Relaxed structures from a DFT study of a 5-layer stack of GaSe in AbbA BccB AbbA BccB AbbA stacking; sites lettered from the bottom, anions in capitals

They can include metastable forms, forms that only their symmetry keeps from distorting, and reference structures, such as a clean host or a free molecule. Many lattices were held, and may come from another functional.

A free-standing sheet (10 Ga and 10 Se atoms), relaxed in r2SCAN+rVV10:
20
Lattice="3.2484 -1.8754 0 3.2484 1.8754 0 0 0 51" pbc="T T F"
Se 0 0 7.009
Ga 2.166 0 8.172
Ga 2.166 0 10.604
Se 0 0 11.767
Se 2.166 0 15.07
Ga 4.331 0 16.232
Ga 4.331 0 18.664
Se 2.166 0 19.826
Se 0 0 23.121
Ga 2.166 0 24.284
Ga 2.166 0 26.716
Se 0 0 27.879
Se 2.166 0 31.174
Ga 4.331 0 32.336
Ga 4.331 0 34.768
Se 2.166 0 35.93
Se 0 0 39.233
Ga 2.166 0 40.396
Ga 2.166 0 42.828
Se 0 0 43.991

A free-standing sheet (10 Ga and 10 Se atoms), relaxed in rev-vdW-DF2:
20
Lattice="3.2759 -1.8914 0 3.2759 1.8914 0 0 0 51" pbc="T T F"
Se 0 0 7.019
Ga 2.184 0 8.202
Ga 2.184 0 10.653
Se 0 0 11.838
Se 2.184 0 15.057
Ga 4.368 0 16.241
Ga 4.368 0 18.692
Se 2.184 0 19.876
Se 0 0 23.09
Ga 2.184 0 24.274
Ga 2.184 0 26.726
Se 0 0 27.91
Se 2.184 0 31.124
Ga 4.368 0 32.308
Ga 4.368 0 34.759
Se 2.184 0 35.943
Se 0 0 39.162
Ga 2.184 0 40.347
Ga 2.184 0 42.798
Se 0 0 43.981

A free-standing sheet (10 Ga and 10 Se atoms), relaxed in optB86b-vdW:
20
Lattice="3.2677 -1.8866 0 3.2677 1.8866 0 0 0 51" pbc="T T F"
Se 0 0 7.025
Ga 2.178 0 8.21
Ga 2.178 0 10.657
Se 0 0 11.844
Se 2.178 0 15.06
Ga 4.357 0 16.246
Ga 4.357 0 18.693
Se 2.178 0 19.879
Se 0 0 23.089
Ga 2.178 0 24.277
Ga 2.178 0 26.723
Se 0 0 27.911
Se 2.178 0 31.121
Ga 4.357 0 32.307
Ga 4.357 0 34.754
Se 2.178 0 35.94
Se 0 0 39.156
Ga 2.178 0 40.343
Ga 2.178 0 42.79
Se 0 0 43.975

A free-standing sheet (10 Ga and 10 Se atoms), relaxed in LDA:
20
Lattice="3.2099 -1.8532 0 3.2099 1.8532 0 0 0 51" pbc="T T F"
Se 0 0 7.454
Ga 2.14 0 8.621
Ga 2.14 0 11.025
Se 0 0 12.195
Se 2.14 0 15.291
Ga 4.28 0 16.459
Ga 4.28 0 18.864
Se 2.14 0 20.033
Se 0 0 23.128
Ga 2.14 0 24.298
Ga 2.14 0 26.702
Se 0 0 27.872
Se 2.14 0 30.967
Ga 4.28 0 32.136
Ga 4.28 0 34.541
Se 2.14 0 35.709
Se 0 0 38.805
Ga 2.14 0 39.975
Ga 2.14 0 42.379
Se 0 0 43.546
